Relaxed structures: R-3 MgTiO3(10-14) on I-42d CuGaS2(110)

2 cells of MgTiO3(10-14) on 2 of CuGaS2(110), with [20-2-1] along [1-10]; the film is strained by +3.7% and +1.1% in the plane and −1.3% along its normal. The learned potential PET-MAD placed the film on the substrate, for up to three pairs of terminations. DFT then relaxed up to 6 Å on each side of the interface, with the rest of the substrate held and the rest of the film rigid, and the same atoms of each slab alone.

The interface (24 Cu, 24 Ga, 28 Mg, 84 O, 48 S and 28 Ti atoms), relaxed in r2SCAN+rVV10:
236
Lattice="4.3727 6.0972 0 -8.5019 6.0972 0 0 0 56" pbc="T T F"
S -3.189 2.337 7.59
S -5.254 8.434 7.59
S -7.486 5.406 7.914
S -1.048 5.406 7.914
Cu -1.369 3.237 8.444
Ga -5.573 6.471 8.435
Ga 0.864 6.471 8.435
Cu -3.434 9.334 8.444
Cu -6.149 8.968 9.611
Cu 0.289 8.968 9.611
S 0.088 2.283 9.822
S -4.242 5.25 9.79
S 2.195 5.25 9.79
Ga -2.126 6.092 9.787
Ga 4.312 6.092 9.787
S -1.976 8.38 9.822
S -3.174 2.287 11.656
Ga -1.013 3.061 11.666
S -7.455 5.346 11.673
S -1.018 5.346 11.673
Cu -5.294 6.093 11.651
Cu 1.143 6.093 11.651
S -5.239 8.384 11.656
Ga -3.078 9.158 11.666
Cu 0 0 13.542
S 0.029 2.285 13.544
Ga -4.251 3.049 13.542
Ga 2.186 3.049 13.542
S -4.22 5.337 13.54
S 2.218 5.337 13.54
Cu -2.065 6.097 13.542
S -2.035 8.382 13.544
S -3.187 2.288 15.42
Cu -1.032 3.049 15.418
S -1.003 5.334 15.416
Ga -5.283 6.097 15.418
Ga 1.154 6.097 15.418
S -5.252 8.385 15.42
Cu -3.097 9.146 15.418
S -3.067 11.431 15.416
Ga 0 0 17.294
S 0.031 2.288 17.292
Cu -4.251 3.049 17.294
Cu 2.186 3.049 17.294
S -4.221 5.334 17.295
S 2.216 5.334 17.295
Ga -2.065 6.097 17.294
S -2.033 8.385 17.292
Ga -1.032 3.049 19.169
S -7.438 5.337 19.171
S -1.001 5.337 19.171
Cu -5.283 6.097 19.169
Cu 1.154 6.097 19.169
S -5.254 8.382 19.168
S 1.183 8.382 19.168
Ga -3.097 9.146 19.169
Cu 0 0 21.045
S 0.029 2.285 21.047
Ga -4.251 3.049 21.045
Ga 2.186 3.049 21.045
S -4.22 5.337 21.044
S 2.218 5.337 21.044
Cu -2.065 6.097 21.045
S -2.035 8.382 21.047
S -3.187 2.288 22.923
Cu -1.032 3.049 22.921
S -1.003 5.334 22.919
Ga -5.283 6.097 22.921
Ga 1.154 6.097 22.921
S -5.252 8.385 22.923
Cu -3.097 9.146 22.921
S -3.067 11.431 22.919
S 0.036 2.285 24.794
S 2.252 5.296 24.766
S -4.24 5.355 24.818
Ga -8.487 6.104 24.791
Ga -2.084 6.108 24.775
S -2.068 8.399 24.806
Cu 0.079 9.174 24.768
Cu -6.299 9.104 24.851
Cu 1.175 6.155 26.546
S -3.203 2.303 26.626
S -0.931 5.316 26.587
Ga -3.204 9.193 26.644
Ga -1.056 3.04 26.653
S -7.41 5.361 26.669
Cu -5.227 6.092 26.76
S -5.316 8.376 26.807
Cu -2.327 6.171 28.036
Cu 4.175 6.12 28.326
S -2.115 8.355 28.453
Ga 0.034 9.139 28.456
S -0.003 2.301 28.566
Ga 2.084 3.266 28.587
S 1.986 5.471 28.55
S -4.218 5.288 28.671
O 0.37 8.098 30.015
O -3.893 11.076 30.058
O -6.121 9.179 30.481
O -1.919 6.289 30.832
Ti 2.888 5.149 30.942
O -1.214 0.983 30.967
O -5.485 4.008 30.958
Mg 0.596 1.889 31.089
Mg -3.656 4.964 31.095
Ti -1.499 8.034 31.059
Ti 1.503 7.744 31.447
Ti -2.708 10.782 31.422
Mg -0.695 4.877 31.549
Mg -4.972 7.891 31.53
O -2.357 3.518 31.717
O 1.121 5.766 31.691
O -6.628 6.565 31.721
O -3.155 8.761 31.703
O -0.332 7.922 32.511
O -4.649 10.939 32.492
O 0.127 3.175 32.582
O -4.171 6.204 32.623
O 2.153 7.602 33.437
O -5.648 8.412 33.409
O -2.121 10.641 33.444
O -1.38 5.349 33.457
Ti -1.809 3.302 33.695
Ti -6.062 6.332 33.694
Mg 0.425 6.342 33.729
Mg -3.843 9.39 33.716
Ti 1.236 3.022 34.081
Ti -3.017 6.069 34.092
Mg 3.409 6.053 34.085
Mg -0.839 9.114 34.092
O -3.413 4 34.384
O 1.659 4.813 34.419
O -7.667 7.052 34.376
O -2.59 7.86 34.411
O -0.595 3.166 35.116
O -4.851 6.215 35.126
O -0.066 7.478 35.339
O -4.317 10.523 35.337
O 1.903 2.776 36.062
O -2.348 5.825 36.062
O 2.733 6.637 36.056
O -1.518 9.685 36.056
Mg 0.167 1.513 36.367
Mg -4.084 4.561 36.367
Ti 2.346 4.572 36.371
Ti -1.905 7.621 36.371
Mg -1.069 4.298 36.773
Mg -5.32 7.346 36.773
Ti 1.124 7.334 36.767
Ti -3.127 10.383 36.767
O -2.807 3.035 37.077
O 0.736 5.273 37.082
O -7.058 6.083 37.077
O -3.515 8.321 37.082
O -0.721 7.496 37.819
O -4.973 10.545 37.819
O -0.289 2.653 37.993
O -4.54 5.702 37.993
O -1.746 4.88 38.728
O 1.797 7.116 38.734
O -5.997 7.928 38.728
O -2.454 10.165 38.734
Ti -2.133 2.815 39.043
Ti -6.384 5.864 39.043
Mg 0.06 5.853 39.038
Mg -4.191 8.902 39.038
Ti 0.896 2.528 39.44
Ti -3.355 5.577 39.44
Mg 3.076 5.589 39.445
Mg -1.175 8.638 39.445
O 1.337 4.326 39.749
O -2.913 7.375 39.749
O -3.743 3.516 39.754
O -7.994 6.564 39.754
O -0.949 2.69 40.491
O -5.2 5.739 40.491
O -0.396 6.994 40.665
O -4.646 10.042 40.665
O 1.569 2.31 41.406
O -2.682 5.359 41.406
O 2.399 6.171 41.4
O -1.852 9.22 41.4
Mg -0.167 1.047 41.711
Mg -4.418 4.096 41.711
Ti 2.012 4.107 41.715
Ti -2.239 7.155 41.715
Mg -1.403 3.832 42.117
Mg -5.654 6.881 42.117
Ti 0.79 6.868 42.111
Ti -3.461 9.917 42.111
O -3.141 2.569 42.421
O 0.402 4.807 42.426
O -7.392 5.617 42.421
O -3.849 7.856 42.426
O -1.056 7.03 43.163
O -5.306 10.079 43.163
O -0.633 2.198 43.354
O -4.884 5.247 43.354
O -2.089 4.4 44.114
O 1.473 6.631 44.062
O -6.34 7.449 44.114
O -2.778 9.68 44.062
Ti -2.487 2.331 44.381
Ti -6.738 5.38 44.381
Mg -0.286 5.388 44.375
Mg -4.537 8.437 44.375
Ti 0.554 2.084 44.809
Ti -3.697 5.133 44.809
Mg 2.677 5.084 44.786
Mg -1.574 8.133 44.786
O -4.11 3.03 45.035
O -8.361 6.079 45.035
O 0.95 3.869 45.104
O -3.301 6.918 45.104
O -1.318 2.174 45.853
O -5.569 5.223 45.853
O -0.748 6.568 45.952
O -4.999 9.617 45.952
O 1.107 1.821 46.804
O -3.143 4.87 46.804
Mg -0.506 0.426 46.911
Mg -4.757 3.475 46.911
O 2.01 5.683 46.862
O -2.241 8.732 46.862
Ti 1.585 3.728 47.171
Ti -2.666 6.777 47.171
Mg -1.836 3.46 47.308
Mg -6.087 6.509 47.308
Ti 0.253 6.483 47.459
Ti -3.998 9.531 47.459
O 0.889 8.202 47.738
O -3.362 11.25 47.738
O -0.033 4.301 47.781
O -4.284 7.35 47.781
O -1.375 6.56 48.424
O -5.626 9.608 48.424

The strained slab of R-3 MgTiO3(10-14) alone (28 Mg, 84 O and 28 Ti atoms), relaxed in r2SCAN+rVV10:
140
Lattice="4.3727 6.0972 0 -8.5019 6.0972 0 0 0 32" pbc="T T F"
O 0.246 7.951 6.821
O -4.005 11 6.821
O -1.22 1.054 7.462
O 2.232 3.26 7.51
O -5.471 4.102 7.462
O -2.019 6.309 7.51
Ti 2.868 4.972 7.784
Ti -1.382 8.021 7.784
Mg 0.575 1.891 7.93
Mg -3.676 4.94 7.929
Ti 1.536 7.718 8.073
Ti -2.716 10.766 8.073
Mg -0.75 4.938 8.325
Mg -5 7.986 8.325
O -2.368 3.535 8.438
O 1.108 5.776 8.388
O -6.619 6.583 8.438
O -3.143 8.824 8.388
O -0.386 7.935 9.293
O -4.637 10.983 9.293
O 0.068 3.182 9.382
O -4.183 6.231 9.381
O 2.167 7.581 10.129
O -2.084 10.629 10.13
O -1.39 5.374 10.206
O -5.641 8.423 10.206
Ti -1.81 3.275 10.424
Ti -6.062 6.323 10.424
Mg 0.437 6.37 10.463
Mg -3.814 9.419 10.463
Ti 1.23 3.026 10.856
Ti -3.022 6.075 10.856
Mg 3.403 6.072 10.865
Mg -0.848 9.121 10.865
O -3.415 4.002 11.121
O -7.666 7.051 11.121
O 1.646 4.821 11.174
O -2.605 7.87 11.174
O -0.62 3.157 11.877
O -4.871 6.205 11.877
O -0.072 7.486 12.091
O -4.323 10.534 12.091
O 1.889 2.784 12.817
O -2.362 5.833 12.817
O 2.719 6.645 12.812
O -1.532 9.693 12.812
Mg 0.152 1.521 13.122
Mg -4.098 4.569 13.122
Ti 2.332 4.58 13.127
Ti -1.919 7.629 13.127
Mg -1.083 4.306 13.529
Ti 1.11 7.342 13.523
Mg -5.334 7.354 13.529
Ti -3.141 10.39 13.523
O -2.821 3.042 13.833
O 0.721 5.281 13.838
O -7.073 6.091 13.833
O -3.529 8.329 13.838
O -0.736 7.504 14.574
O -4.987 10.553 14.574
O -0.304 2.661 14.748
O -4.555 5.71 14.748
O -1.76 4.888 15.483
O 1.783 7.124 15.489
O -6.011 7.936 15.483
O -2.468 10.173 15.489
Ti -2.147 2.823 15.799
Ti -6.398 5.872 15.799
Mg 0.046 5.861 15.794
Mg -4.205 8.909 15.794
Ti 0.882 2.536 16.195
Ti -3.369 5.585 16.195
Mg 3.062 5.597 16.201
Mg -1.189 8.646 16.201
O -3.757 3.523 16.51
O 1.323 4.334 16.505
O -8.008 6.572 16.51
O -2.928 7.383 16.505
O -0.964 2.698 17.246
O -5.215 5.747 17.246
O -0.41 7.001 17.42
O -4.661 10.05 17.42
O 1.555 2.318 18.161
O -2.696 5.367 18.161
O 2.385 6.179 18.155
O -1.866 9.228 18.155
Mg -0.182 1.055 18.466
Mg -4.432 4.104 18.466
Ti 1.998 4.115 18.471
Ti -2.253 7.163 18.471
Mg -1.417 3.84 18.873
Mg -5.668 6.889 18.873
Ti 0.776 6.876 18.867
Ti -3.475 9.925 18.867
O -3.155 2.577 19.177
O 0.387 4.815 19.182
O -7.407 5.625 19.177
O -3.863 7.864 19.182
O -1.07 7.038 19.918
O -5.321 10.087 19.918
O -0.647 2.206 20.11
O -4.898 5.255 20.11
O 1.459 6.639 20.817
O -2.792 9.688 20.817
O -2.103 4.408 20.869
O -6.354 7.457 20.869
Ti -2.502 2.339 21.137
Ti -6.753 5.388 21.137
Mg -0.3 5.396 21.131
Mg -4.551 8.445 21.131
Mg 2.663 5.092 21.542
Mg -1.588 8.141 21.542
Ti 0.54 2.092 21.564
Ti -3.711 5.141 21.564
O -4.124 3.038 21.791
O -8.375 6.086 21.791
O 0.936 3.877 21.86
O -3.315 6.926 21.86
O -1.333 2.182 22.609
O -5.584 5.23 22.609
O -0.762 6.576 22.708
O -5.013 9.625 22.708
O 1.093 1.829 23.56
O -3.158 4.878 23.56
O 1.996 5.691 23.618
O -2.255 8.739 23.618
Mg -0.52 0.434 23.666
Mg -4.771 3.483 23.666
Ti 1.571 3.736 23.927
Ti -2.68 6.784 23.927
Mg -1.85 3.468 24.064
Mg -6.101 6.517 24.064
Ti 0.238 6.491 24.214
Ti -4.013 9.539 24.214
O -0.047 4.309 24.536
O -4.298 7.358 24.536
O 0.875 8.21 24.493
O -3.376 11.258 24.493
O -1.389 6.567 25.179
O -5.641 9.616 25.179
